Relaxed structures from a DFT study of an adatom of Bi on free-standing monolayer 1T-HfSe2

They can include metastable forms and reference structures, such as a clean host or a free molecule. Learned potentials proposed many of the starting structures, and made any amorphous part.

A slab (BiHf36Se72, charge +2, net moment 1 μB), relaxed in r2SCAN+rVV10:
109
Lattice="22.5286 0 0 -11.2643 19.5103 0 0 0 19" pbc="T T F"
Se 1.909 1.115 6.995
Se 16.824 1.136 7.01
Se 20.633 1.097 7.003
Se 3.825 4.367 7.043
Se 18.694 4.376 7.013
Se -1.877 7.582 7.049
Se 0.006 10.834 7.046
Se 9.397 14.016 7.042
Se -5.63 14.081 7.041
Se -1.871 14.088 7.042
Se 1.885 14.088 7.044
Se -7.502 17.339 7.024
Se -3.745 17.347 7.04
Se 0.004 17.349 7.049
Se 3.761 17.347 7.044
Se 11.256 17.302 6.995
Se 5.66 1.107 7.051
Se 9.391 1.102 7.069
Se 13.123 1.104 7.064
Se 0.014 4.285 7.095
Se 7.526 4.35 7.095
Se 11.254 4.352 7.095
Se 14.979 4.361 7.073
Se 1.893 7.577 7.067
Se 5.65 7.586 7.092
Se 9.389 7.588 7.112
Se 13.125 7.591 7.097
Se 16.872 7.596 7.069
Se -3.757 10.833 7.053
Se 3.77 10.831 7.069
Se 7.521 10.825 7.091
Se 11.262 10.82 7.096
Se 15.007 10.828 7.073
Se 5.65 14.084 7.064
Se 13.137 14.057 7.052
Se 7.562 17.358 7.092
Hf -11.213 19.482 8.393
Hf 18.649 0.085 8.489
Hf 2.036 3.319 8.531
Hf 20.516 3.319 8.491
Hf 9.409 16.09 8.528
Hf 13.111 3.261 8.65
Hf 16.81 3.303 8.63
Hf -0.001 6.515 8.606
Hf -3.775 6.558 8.614
Hf -5.631 9.77 8.621
Hf -1.87 9.765 8.601
Hf 1.872 9.764 8.607
Hf 5.634 9.755 8.643
Hf -7.485 12.995 8.61
Hf -3.741 13.005 8.6
Hf 0.002 13.007 8.604
Hf 3.745 13.009 8.604
Hf -9.352 16.214 8.566
Hf -5.609 16.247 8.583
Hf -1.868 16.249 8.598
Hf 1.873 16.25 8.596
Hf 5.622 16.256 8.602
Hf -7.452 19.504 8.565
Hf -3.731 19.497 8.607
Hf -0.011 19.504 8.615
Hf 3.699 19.503 8.609
Hf 5.704 3.255 8.658
Hf 9.403 3.255 8.656
Hf 7.524 6.51 8.677
Hf 11.258 6.508 8.678
Hf 14.997 6.527 8.653
Hf 3.78 6.553 8.656
Hf 9.389 9.741 8.677
Hf 13.148 9.741 8.659
Hf 11.299 12.945 8.658
Hf 7.48 12.962 8.654
Se -0.037 2.191 10.109
Se 18.766 2.173 10.122
Se -1.896 5.397 10.134
Se 11.274 15.189 10.15
Se -9.421 18.448 10.082
Se -5.644 18.422 10.15
Se 9.349 18.448 10.108
Se 5.643 18.455 10.13
Se 7.516 2.144 10.203
Se 3.749 2.153 10.15
Se 11.262 2.151 10.204
Se 15.011 2.163 10.183
Se 1.882 5.391 10.156
Se 5.63 5.415 10.209
Se 9.388 5.412 10.228
Se 13.144 5.419 10.216
Se 16.898 5.429 10.186
Se -3.746 8.68 10.177
Se -0.001 8.661 10.167
Se 3.743 8.682 10.201
Se 7.5 8.678 10.224
Se 11.272 8.676 10.229
Se 15.033 8.683 10.207
Se -5.621 11.934 10.175
Se -1.872 11.922 10.163
Se 1.878 11.925 10.166
Se 5.618 11.93 10.2
Se 9.391 11.93 10.208
Se 13.166 11.932 10.206
Se -7.51 15.19 10.151
Se -3.754 15.177 10.156
Se 0.006 15.174 10.161
Se 3.764 15.184 10.163
Se 7.537 15.188 10.153
Se -1.88 18.414 10.172
Se 1.876 18.417 10.172
Bi 21.812 0.414 12.005

A slab (BiHf36Se72, charge +2, net moment 1 μB), relaxed in r2SCAN+rVV10:
109
Lattice="22.5286 0 0 -11.2643 19.5103 0 0 0 19" pbc="T T F"
Se 5.665 1.122 7.215
Se 9.392 1.098 7.215
Se 13.141 1.098 7.218
Se 16.864 1.123 7.219
Se 3.802 4.345 7.22
Se 7.521 4.34 7.233
Se 11.266 4.34 7.228
Se 15.01 4.341 7.238
Se 18.727 4.346 7.221
Se -1.879 7.573 7.208
Se 1.881 7.573 7.207
Se 5.645 7.582 7.214
Se 9.394 7.582 7.223
Se 13.139 7.581 7.225
Se 16.886 7.581 7.217
Se -3.759 10.833 7.19
Se 0.001 10.834 7.18
Se 3.761 10.834 7.19
Se 7.519 10.829 7.208
Se 11.266 10.825 7.224
Se 15.012 10.827 7.209
Se 9.402 14.045 7.207
Se 13.128 14.044 7.205
Se -5.643 14.095 7.196
Se -1.879 14.093 7.176
Se 1.882 14.094 7.178
Se 5.645 14.096 7.199
Se -3.763 17.354 7.199
Se 0.002 17.352 7.191
Se 3.766 17.355 7.203
Se 1.86 1.076 7.272
Se 20.67 1.075 7.271
Se 0.001 4.286 7.272
Se -7.554 17.371 7.264
Se 7.555 17.371 7.268
Se 11.265 17.366 7.265
Hf 3.869 0.067 8.735
Hf 18.661 0.068 8.737
Hf 1.99 3.317 8.742
Hf 20.54 3.317 8.74
Hf -1.872 9.767 8.741
Hf 1.874 9.768 8.741
Hf -3.742 13.006 8.735
Hf 0.001 13.007 8.733
Hf 3.744 13.006 8.737
Hf 9.389 16.124 8.73
Hf 13.14 16.125 8.728
Hf -1.869 16.249 8.735
Hf 1.871 16.249 8.738
Hf 0 0 8.75
Hf 5.702 3.292 8.828
Hf 9.408 3.258 8.794
Hf 13.122 3.259 8.797
Hf 16.828 3.292 8.832
Hf -3.768 6.549 8.784
Hf 0.001 6.526 8.77
Hf 3.77 6.549 8.781
Hf 7.526 6.517 8.791
Hf 11.265 6.503 8.796
Hf 15.004 6.518 8.795
Hf 9.383 9.732 8.786
Hf 13.148 9.732 8.786
Hf -5.627 9.757 8.758
Hf 5.629 9.756 8.756
Hf 11.265 12.923 8.815
Hf -7.476 12.97 8.769
Hf 7.477 12.97 8.771
Hf -5.615 16.249 8.758
Hf 5.616 16.249 8.763
Hf -3.707 19.5 8.777
Hf 0.001 19.507 8.76
Hf 3.708 19.5 8.782
Se 3.77 2.174 10.35
Se 11.264 2.153 10.345
Se -1.888 5.432 10.33
Se 1.892 5.433 10.329
Se -3.744 8.691 10.327
Se 0.001 8.68 10.313
Se 3.747 8.691 10.325
Se 7.5 8.68 10.339
Se 11.265 8.671 10.345
Se 15.031 8.681 10.341
Se -5.612 11.925 10.319
Se -1.872 11.928 10.298
Se 1.874 11.927 10.299
Se 5.614 11.924 10.32
Se 9.372 11.911 10.343
Se 13.159 11.912 10.342
Se -7.505 15.156 10.316
Se -3.749 15.171 10.304
Se 0 15.17 10.297
Se 3.75 15.171 10.308
Se 7.508 15.156 10.319
Se 11.266 15.157 10.339
Se -5.615 18.43 10.321
Se -1.867 18.408 10.323
Se 1.868 18.408 10.326
Se 5.618 18.43 10.325
Se 7.53 2.158 10.352
Se 15.001 2.159 10.356
Se 18.762 2.174 10.351
Se 0.001 2.346 10.412
Se 5.637 5.441 10.353
Se 9.39 5.422 10.35
Se 13.14 5.422 10.353
Se 16.895 5.442 10.357
Se -9.235 18.335 10.405
Se 9.236 18.335 10.407
Bi -11.263 19.506 11.824

A slab (BiHf36Se72, net moment 3 μB), relaxed in r2SCAN+rVV10:
109
Lattice="22.5286 0 0 -11.2643 19.5103 0 0 0 19" pbc="T T F"
Se 1.889 1.092 6.449
Se 20.638 1.092 6.447
Se 11.263 17.329 6.448
Se 5.634 1.086 6.47
Se 9.386 1.086 6.477
Se 13.139 1.086 6.476
Se 16.891 1.086 6.467
Se -0.001 4.345 6.461
Se 3.756 4.34 6.468
Se 7.509 4.337 6.477
Se 11.263 4.337 6.478
Se 15.017 4.337 6.476
Se 18.77 4.34 6.467
Se -1.881 7.591 6.472
Se 1.878 7.591 6.473
Se 5.632 7.589 6.476
Se 9.386 7.588 6.479
Se 13.14 7.588 6.478
Se 16.893 7.589 6.476
Se -3.757 10.84 6.477
Se -0.002 10.841 6.477
Se 3.754 10.84 6.477
Se 7.508 10.838 6.476
Se 11.263 10.84 6.476
Se 15.017 10.839 6.476
Se -5.633 14.09 6.474
Se -1.879 14.092 6.477
Se 1.875 14.092 6.476
Se 5.629 14.089 6.472
Se 9.384 14.088 6.467
Se 13.142 14.088 6.469
Se -7.505 17.341 6.464
Se -3.754 17.344 6.474
Se -0.002 17.344 6.477
Se 3.75 17.344 6.472
Se 7.501 17.339 6.46
Hf -0.001 0 7.963
Hf 3.753 -0.001 8.021
Hf 7.508 0.002 8.03
Hf 11.263 0.002 8.034
Hf 15.018 0.002 8.028
Hf 16.9 3.25 8.029
Hf -1.875 3.254 8.017
Hf 1.874 3.255 8.018
Hf 5.628 3.252 8.03
Hf 9.386 3.253 8.034
Hf 13.142 3.253 8.033
Hf -3.756 6.503 8.029
Hf -0.001 6.505 8.023
Hf 3.754 6.504 8.029
Hf 7.508 6.504 8.034
Hf 11.263 6.505 8.035
Hf 15.019 6.503 8.033
Hf -5.634 9.756 8.034
Hf -1.879 9.756 8.033
Hf 1.876 9.756 8.032
Hf 5.631 9.756 8.033
Hf 9.386 9.757 8.034
Hf 13.14 9.756 8.034
Hf -7.512 13.008 8.031
Hf -3.756 13.008 8.034
Hf -0.002 13.008 8.034
Hf 3.753 13.008 8.032
Hf 7.508 13.008 8.028
Hf 11.262 13.011 8.029
Hf -9.387 16.26 8.019
Hf -5.634 16.26 8.026
Hf -1.879 16.26 8.034
Hf 1.875 16.26 8.032
Hf 5.63 16.26 8.023
Hf 9.382 16.26 8.017
Hf 7.509 19.508 8.016
Se -0.002 2.154 9.56
Se 3.747 2.167 9.58
Se 7.505 2.168 9.588
Se 11.263 2.169 9.59
Se 15.021 2.167 9.587
Se 18.779 2.165 9.578
Se -1.876 5.415 9.581
Se 1.873 5.416 9.582
Se 5.628 5.419 9.588
Se 9.385 5.42 9.591
Se 13.142 5.42 9.591
Se 16.898 5.419 9.587
Se -3.756 8.67 9.588
Se -0.001 8.669 9.586
Se 3.753 8.671 9.588
Se 7.508 8.673 9.59
Se 11.263 8.673 9.591
Se 15.017 8.672 9.59
Se -5.635 11.925 9.589
Se -1.879 11.924 9.59
Se 1.877 11.924 9.589
Se 5.632 11.926 9.588
Se 9.385 11.928 9.587
Se 13.139 11.927 9.587
Se -7.515 15.181 9.583
Se -3.759 15.178 9.588
Se -0.001 15.177 9.59
Se 3.756 15.178 9.586
Se 7.511 15.181 9.581
Se 11.262 15.182 9.579
Se -9.403 18.435 9.563
Se -5.639 18.429 9.583
Se -1.88 18.429 9.589
Se 1.878 18.428 9.588
Se 5.637 18.428 9.58
Se 9.398 18.435 9.559
Bi 22.442 0.017 12.553

A slab (BiHf36Se72, net moment 1 μB), relaxed in r2SCAN+rVV10:
109
Lattice="22.5286 0 0 -11.2643 19.5103 0 0 0 19" pbc="T T F"
Se 9.383 1.094 6.94
Se 13.151 1.087 6.931
Se 11.263 4.341 6.942
Se 15.036 4.328 6.946
Se -1.869 7.573 6.941
Se 13.138 7.589 6.944
Se 16.899 7.58 6.933
Se -3.758 10.838 6.92
Se 0 10.835 6.918
Se 3.757 10.839 6.931
Se 15.009 10.84 6.944
Se -1.884 14.095 6.913
Se 1.882 14.094 6.917
Se 0 17.347 6.917
Se 3.773 17.344 6.94
Se -3.778 17.351 6.95
Se 5.635 1.121 6.978
Se 16.924 1.078 6.978
Se 0.004 4.312 6.994
Se 3.745 4.323 7.008
Se 7.495 4.336 6.972
Se 18.794 4.317 6.98
Se 1.872 7.576 6.951
Se 5.632 7.584 6.957
Se 9.385 7.59 6.953
Se 7.514 10.843 6.957
Se 11.258 10.853 6.975
Se -5.651 14.107 6.951
Se 5.641 14.102 6.951
Se 9.395 14.107 7.008
Se 13.112 14.07 6.981
Se 7.534 17.352 6.993
Se -7.564 17.375 7.064
Se 1.771 1.026 7.205
Se 20.772 1.016 7.183
Se 11.263 17.466 7.206
Hf 11.281 0.003 8.477
Hf 3.834 0.086 8.53
Hf 9.399 3.255 8.507
Hf 13.149 3.25 8.49
Hf 16.901 3.25 8.533
Hf -3.744 6.495 8.503
Hf -0.007 6.497 8.528
Hf 3.742 6.516 8.517
Hf 7.515 6.515 8.515
Hf 11.272 6.501 8.506
Hf 15.026 6.5 8.492
Hf -5.625 9.741 8.48
Hf 9.38 9.747 8.516
Hf 13.145 9.745 8.51
Hf -1.878 9.753 8.478
Hf 1.872 9.758 8.485
Hf 5.625 9.76 8.496
Hf -7.49 12.981 8.524
Hf -3.751 13.005 8.474
Hf 0 13.008 8.467
Hf 3.75 13.011 8.485
Hf 7.492 13.012 8.517
Hf 13.107 16.147 8.532
Hf -5.632 16.259 8.541
Hf -1.873 16.258 8.472
Hf 1.879 16.262 8.477
Hf 5.634 16.27 8.527
Hf -3.721 19.508 8.52
Hf 3.767 19.507 8.5
Hf 18.782 0.012 8.567
Hf 20.647 3.239 8.568
Hf 1.877 3.266 8.585
Hf 5.649 3.291 8.577
Hf 11.239 12.974 8.579
Hf 9.374 16.253 8.584
Hf 0.003 -0.002 9.042
Se 11.274 2.162 10.049
Se -3.753 8.685 10.044
Se -1.875 11.928 10.028
Se 1.866 11.931 10.036
Se -3.733 15.164 10.05
Se -0.002 15.173 10.027
Se 3.732 15.169 10.049
Se -1.853 18.416 10.047
Se 1.867 18.42 10.041
Se 7.539 2.17 10.081
Se 15.005 2.166 10.062
Se 18.742 2.187 10.132
Se 9.394 5.423 10.064
Se 13.148 5.417 10.052
Se 16.893 5.434 10.064
Se -1.893 5.468 10.096
Se 1.885 5.475 10.107
Se 5.636 5.451 10.095
Se -0.005 8.695 10.05
Se 3.747 8.694 10.059
Se 7.501 8.677 10.07
Se 11.266 8.664 10.066
Se 15.03 8.667 10.052
Se -5.609 11.909 10.05
Se 5.61 11.92 10.059
Se 9.362 11.906 10.096
Se 13.155 11.899 10.084
Se -7.482 15.121 10.092
Se 7.466 15.142 10.106
Se -5.57 18.432 10.09
Se 5.583 18.418 10.094
Se 3.785 2.184 10.153
Se 11.266 15.143 10.155
Se -9.105 18.266 10.235
Se -0.007 2.404 10.255
Se 9.178 18.316 10.254
Bi -10.744 19.208 12.087

A slab (BiHf36Se72, net moment 3 μB), relaxed in r2SCAN+rVV10:
109
Lattice="22.5286 0 0 -11.2643 19.5103 0 0 0 19" pbc="T T F"
Se 1.875 1.086 6.692
Se 5.697 1.121 6.661
Se 9.404 1.095 6.741
Se 13.142 1.091 6.747
Se 16.88 1.095 6.743
Se 20.587 1.121 6.666
Se -0.015 4.345 6.719
Se 3.768 4.345 6.718
Se 7.527 4.345 6.741
Se 18.756 4.345 6.743
Se -1.885 7.589 6.743
Se 1.877 7.591 6.73
Se 5.639 7.59 6.742
Se 9.393 7.584 6.746
Se 16.89 7.584 6.747
Se -3.757 10.832 6.742
Se 0 10.839 6.743
Se 3.755 10.839 6.743
Se 7.511 10.833 6.743
Se 11.265 10.819 6.743
Se 15.018 10.819 6.743
Se 13.142 14.017 6.664
Se -5.631 14.073 6.718
Se -1.874 14.089 6.73
Se 1.878 14.091 6.744
Se 5.629 14.089 6.731
Se 9.386 14.075 6.72
Se -7.507 17.34 6.687
Se -3.739 17.35 6.717
Se 0.006 17.347 6.742
Se 3.75 17.347 6.743
Se 11.262 17.343 6.694
Se 7.495 17.35 6.72
Se 11.27 4.339 6.757
Se 15.014 4.339 6.758
Se 13.142 7.581 6.758
Hf 3.857 0.057 8.15
Hf 22.423 0.061 8.158
Hf 1.878 3.258 8.245
Hf 13.143 16.14 8.152
Hf -5.625 16.255 8.243
Hf 9.381 16.255 8.247
Hf 7.544 0.001 8.288
Hf 11.273 0 8.304
Hf 15.01 0 8.305
Hf 18.738 0.001 8.292
Hf -1.896 3.281 8.291
Hf 5.65 3.28 8.288
Hf 9.396 3.257 8.31
Hf 13.142 3.255 8.32
Hf 16.887 3.257 8.312
Hf -3.759 6.511 8.305
Hf 0.002 6.508 8.286
Hf 3.753 6.508 8.286
Hf 7.514 6.511 8.303
Hf 11.267 6.502 8.32
Hf 15.016 6.502 8.32
Hf -5.628 9.747 8.305
Hf 9.382 9.747 8.305
Hf 13.142 9.745 8.312
Hf -1.875 9.756 8.3
Hf 1.877 9.756 8.299
Hf 5.63 9.756 8.299
Hf -7.493 12.976 8.29
Hf -3.749 13.006 8.286
Hf 0.001 13.006 8.299
Hf 3.753 13.006 8.3
Hf 7.504 13.006 8.287
Hf 11.247 12.977 8.29
Hf -1.873 16.255 8.286
Hf 1.878 16.257 8.3
Hf 5.629 16.254 8.288
Se -9.385 18.427 9.675
Se 0.003 2.144 9.801
Se 3.753 2.141 9.797
Se 7.504 2.164 9.847
Se 1.878 5.4 9.833
Se 13.142 11.93 9.849
Se -7.53 15.191 9.798
Se -3.772 15.185 9.832
Se 7.526 15.184 9.834
Se 11.286 15.19 9.799
Se -5.656 18.437 9.797
Se 9.409 18.437 9.801
Se 11.262 2.163 9.869
Se 15.02 2.163 9.87
Se 18.779 2.165 9.85
Se -1.871 5.417 9.86
Se 5.626 5.416 9.858
Se 9.381 5.42 9.869
Se 13.141 5.42 9.882
Se 16.901 5.421 9.87
Se -3.75 8.674 9.863
Se 0.002 8.666 9.853
Se 3.753 8.666 9.853
Se 7.505 8.673 9.863
Se 11.261 8.675 9.87
Se 15.022 8.675 9.87
Se -5.631 11.931 9.86
Se -1.881 11.927 9.853
Se 1.877 11.923 9.861
Se 5.636 11.926 9.854
Se 9.386 11.93 9.86
Se -0.005 15.176 9.854
Se 3.76 15.176 9.854
Se -1.883 18.423 9.859
Se 1.877 18.421 9.863
Se 5.637 18.422 9.861
Bi -9.309 18.4 12.339

A slab (BiHf36Se72, charge +1, net moment 2 μB), relaxed in r2SCAN+rVV10:
109
Lattice="22.5286 0 0 -11.2643 19.5103 0 0 0 19" pbc="T T F"
Se 1.876 1.074 6.676
Se 5.702 1.124 6.662
Se 9.405 1.095 6.727
Se 13.142 1.094 6.736
Se 16.879 1.095 6.728
Se 20.582 1.124 6.665
Se -0.015 4.341 6.699
Se 3.77 4.341 6.699
Se 7.529 4.345 6.727
Se 11.271 4.339 6.746
Se 15.013 4.339 6.746
Se 18.754 4.344 6.727
Se -1.887 7.586 6.717
Se 1.878 7.589 6.703
Se 5.643 7.587 6.718
Se 9.396 7.582 6.735
Se 13.141 7.579 6.746
Se 16.887 7.582 6.734
Se -3.76 10.83 6.717
Se -0.001 10.838 6.709
Se 3.757 10.838 6.71
Se 7.515 10.831 6.72
Se 11.266 10.818 6.727
Se 15.018 10.818 6.726
Se 13.142 14.011 6.664
Se -5.635 14.074 6.698
Se -1.875 14.09 6.703
Se 1.878 14.093 6.71
Se 5.631 14.09 6.706
Se 9.39 14.076 6.701
Se -7.517 17.346 6.674
Se 11.272 17.347 6.679
Se -3.742 17.352 6.699
Se 0.005 17.351 6.719
Se 3.751 17.351 6.72
Se 7.498 17.352 6.702
Hf 3.862 0.059 8.13
Hf 22.421 0.063 8.134
Hf 13.142 16.134 8.133
Hf 1.879 3.265 8.226
Hf -5.618 16.25 8.225
Hf 9.375 16.252 8.23
Hf 7.554 0 8.275
Hf 11.277 0.001 8.288
Hf 15.007 0.001 8.289
Hf 18.729 -0.001 8.278
Hf -1.898 3.29 8.276
Hf 5.654 3.289 8.276
Hf 9.4 3.259 8.301
Hf 13.143 3.256 8.309
Hf 16.885 3.259 8.301
Hf -3.761 6.514 8.287
Hf 0.003 6.514 8.257
Hf 3.753 6.514 8.258
Hf 7.517 6.513 8.288
Hf 11.268 6.502 8.309
Hf 15.016 6.502 8.308
Hf -5.627 9.744 8.287
Hf 9.382 9.744 8.289
Hf 13.142 9.742 8.301
Hf -1.873 9.756 8.268
Hf 1.877 9.759 8.264
Hf 5.629 9.757 8.27
Hf -7.487 12.969 8.276
Hf -3.743 13.002 8.257
Hf 0.004 13.004 8.264
Hf 3.751 13.004 8.266
Hf 7.498 13.003 8.261
Hf 11.241 12.969 8.277
Hf -1.868 16.251 8.258
Hf 1.878 16.254 8.271
Hf 5.624 16.251 8.261
Se -9.386 18.426 9.672
Se 0.004 2.143 9.78
Se 3.751 2.141 9.778
Se 7.503 2.163 9.833
Se 18.781 2.165 9.834
Se -1.867 5.423 9.834
Se 1.877 5.404 9.807
Se 5.623 5.422 9.835
Se -3.746 8.676 9.842
Se 0.004 8.669 9.823
Se 3.751 8.668 9.824
Se 7.502 8.675 9.844
Se -5.624 11.929 9.834
Se -1.877 11.927 9.823
Se 1.877 11.922 9.825
Se 5.633 11.927 9.826
Se 9.38 11.929 9.837
Se 13.142 11.93 9.833
Se -7.529 15.19 9.779
Se -3.768 15.182 9.807
Se -0.004 15.172 9.824
Se 3.759 15.172 9.826
Se 7.523 15.182 9.811
Se 11.286 15.19 9.781
Se -5.657 18.436 9.778
Se -1.88 18.416 9.835
Se 1.877 18.417 9.844
Se 5.635 18.417 9.837
Se 9.411 18.437 9.781
Se 11.263 2.161 9.857
Se 15.02 2.161 9.858
Se 9.38 5.421 9.857
Se 13.142 5.419 9.868
Se 16.903 5.422 9.857
Se 11.26 8.675 9.857
Se 15.025 8.675 9.856
Bi -9.341 18.431 12.338

A slab (BiHf36Se72, charge +1), relaxed in r2SCAN+rVV10:
109
Lattice="22.5286 0 0 -11.2643 19.5103 0 0 0 19" pbc="T T F"
Se 9.386 1.1 7.023
Se 13.133 1.097 7.021
Se 16.857 1.124 7.024
Se 11.244 4.352 7.041
Se 14.991 4.352 7.03
Se 18.72 4.351 7.023
Se -1.86 7.564 7.038
Se 13.118 7.597 7.04
Se 16.881 7.589 7.02
Se -3.746 10.826 7
Se 0.019 10.822 7.016
Se 15.006 10.833 7.022
Se -5.627 14.084 7
Se -1.859 14.081 6.991
Se 1.902 14.085 7.016
Se -7.507 17.342 7.024
Se -3.745 17.343 7
Se 0.017 17.343 7
Se 3.785 17.341 7.038
Se 5.634 1.098 7.064
Se 3.768 4.312 7.101
Se 7.491 4.34 7.078
Se 1.883 7.555 7.077
Se 5.625 7.575 7.082
Se 9.372 7.597 7.073
Se 3.77 10.831 7.053
Se 7.517 10.852 7.081
Se 11.252 10.854 7.077
Se 5.664 14.103 7.077
Se 9.415 14.092 7.1
Se 13.132 14.084 7.063
Se 1.802 1.037 7.228
Se 20.75 1.028 7.236
Se 0.016 4.267 7.156
Se 7.578 17.365 7.156
Se 11.269 17.433 7.229
Hf -3.739 13.002 8.546
Hf -1.865 16.249 8.546
Hf 18.67 0.097 8.553
Hf 1.989 3.258 8.647
Hf 9.39 3.252 8.606
Hf 13.107 3.261 8.59
Hf 16.811 3.301 8.621
Hf 20.516 3.295 8.553
Hf -3.772 6.549 8.59
Hf -0.008 6.499 8.642
Hf 7.514 6.506 8.643
Hf 11.253 6.511 8.618
Hf 14.995 6.53 8.59
Hf -5.632 9.768 8.561
Hf -1.87 9.758 8.565
Hf 1.876 9.755 8.595
Hf 5.635 9.754 8.622
Hf 9.388 9.752 8.643
Hf 13.145 9.754 8.604
Hf -7.484 13.004 8.572
Hf 0.007 13.003 8.561
Hf 3.755 13.011 8.595
Hf -9.342 16.231 8.615
Hf -5.608 16.245 8.562
Hf 9.438 16.159 8.647
Hf 1.878 16.252 8.565
Hf 5.633 16.27 8.642
Hf -7.463 19.486 8.614
Hf -3.739 19.492 8.573
Hf -0.011 19.506 8.562
Hf 3.707 19.503 8.59
Hf 5.675 3.241 8.675
Hf 3.762 6.526 8.664
Hf 7.494 12.99 8.663
Hf 11.297 12.976 8.674
Hf -11.177 19.461 8.983
Se 11.262 2.153 10.148
Se -3.756 8.693 10.135
Se 15.031 8.683 10.148
Se -5.605 11.922 10.122
Se -1.87 11.923 10.116
Se 1.873 11.926 10.141
Se -3.73 15.161 10.109
Se 0.005 15.169 10.116
Se -1.862 18.405 10.123
Se 1.859 18.418 10.135
Se 3.785 2.146 10.23
Se 7.539 2.134 10.178
Se 14.984 2.173 10.153
Se 18.71 2.206 10.176
Se -1.929 5.443 10.16
Se 1.881 5.421 10.208
Se 5.642 5.42 10.206
Se 9.393 5.41 10.179
Se 13.137 5.423 10.154
Se 16.875 5.449 10.152
Se -0.008 8.683 10.158
Se 3.747 8.687 10.188
Se 7.504 8.675 10.193
Se 11.277 8.672 10.179
Se 5.616 11.924 10.188
Se 9.392 11.916 10.205
Se 13.186 11.916 10.177
Se -7.452 15.143 10.151
Se 3.741 15.177 10.157
Se 7.512 15.172 10.207
Se 11.3 15.161 10.229
Se -5.576 18.393 10.151
Se 5.586 18.461 10.16
Se -0.102 2.368 10.315
Se -9.168 18.301 10.266
Se 9.164 18.417 10.315
Bi 21.937 0.343 12.009

A slab (BiHf36Se72, charge +2, net moment 1 μB), relaxed in HSE06:
109
Lattice="22.623 0 0 -11.3115 19.5921 0 0 0 19" pbc="T T F"
Se 5.691 1.127 7.22
Se 9.43 1.104 7.225
Se 13.193 1.104 7.223
Se 16.933 1.126 7.216
Se 3.822 4.364 7.22
Se 7.555 4.361 7.244
Se 11.312 4.361 7.243
Se 15.068 4.361 7.24
Se 18.804 4.363 7.216
Se -1.888 7.604 7.204
Se 1.89 7.604 7.205
Se 5.672 7.613 7.223
Se 9.434 7.613 7.241
Se 13.19 7.613 7.24
Se 16.952 7.613 7.22
Se -3.778 10.879 7.191
Se 0.001 10.88 7.178
Se 3.779 10.879 7.193
Se 7.552 10.871 7.22
Se 11.312 10.865 7.237
Se 15.071 10.872 7.218
Se 9.441 14.099 7.211
Se 13.181 14.1 7.21
Se -5.67 14.155 7.202
Se -1.889 14.153 7.178
Se 1.889 14.152 7.179
Se 5.669 14.153 7.202
Se -3.781 17.427 7.206
Se 0 17.425 7.195
Se 3.78 17.426 7.204
Se 1.867 1.077 7.275
Se 20.757 1.077 7.271
Se 0.001 4.299 7.272
Se -7.589 17.445 7.274
Se 7.587 17.442 7.268
Se 11.311 17.438 7.269
Hf 3.887 0.073 8.739
Hf 18.739 0.069 8.736
Hf 2.003 3.329 8.739
Hf 20.622 3.328 8.737
Hf -1.88 9.807 8.739
Hf 1.88 9.807 8.741
Hf -3.758 13.061 8.738
Hf 0 13.061 8.735
Hf 3.758 13.06 8.74
Hf 9.429 16.191 8.73
Hf 13.191 16.188 8.731
Hf -1.878 16.316 8.741
Hf 1.879 16.316 8.741
Hf 22.621 -0.001 8.766
Hf 5.73 3.309 8.832
Hf 9.449 3.271 8.809
Hf 13.175 3.271 8.807
Hf 16.895 3.307 8.826
Hf 0.001 6.549 8.766
Hf 7.558 6.546 8.808
Hf 11.312 6.53 8.818
Hf 15.066 6.545 8.805
Hf -3.784 6.576 8.781
Hf 3.785 6.577 8.784
Hf -5.651 9.797 8.762
Hf 5.651 9.798 8.765
Hf 9.421 9.772 8.804
Hf 13.203 9.772 8.803
Hf -7.507 13.023 8.778
Hf 7.508 13.024 8.778
Hf 11.31 12.974 8.821
Hf -5.641 16.318 8.765
Hf 5.64 16.317 8.764
Hf -3.721 19.581 8.786
Hf 0.001 19.587 8.767
Hf 3.723 19.581 8.782
Se 18.839 2.184 10.348
Se -1.898 5.451 10.326
Se 1.898 5.452 10.328
Se -3.76 8.725 10.327
Se 0 8.714 10.31
Se 3.76 8.726 10.33
Se -5.636 11.974 10.326
Se -1.881 11.976 10.299
Se 1.88 11.976 10.3
Se 5.636 11.974 10.328
Se -7.542 15.221 10.322
Se -3.766 15.234 10.31
Se 0 15.232 10.301
Se 3.766 15.235 10.31
Se 7.54 15.221 10.322
Se 11.311 15.219 10.343
Se -5.641 18.509 10.328
Se -1.875 18.484 10.331
Se 1.877 18.485 10.33
Se 5.642 18.509 10.325
Se 3.786 2.186 10.353
Se 7.559 2.167 10.363
Se 11.313 2.159 10.357
Se 15.067 2.166 10.359
Se 0.002 2.351 10.415
Se 9.427 5.442 10.368
Se 13.198 5.442 10.367
Se 5.656 5.462 10.363
Se 16.968 5.461 10.358
Se 7.527 8.717 10.355
Se 11.312 8.708 10.365
Se 15.097 8.716 10.353
Se 9.41 11.963 10.355
Se 13.213 11.963 10.354
Se -9.28 18.415 10.415
Se 9.276 18.411 10.411
Bi -11.309 19.586 11.822
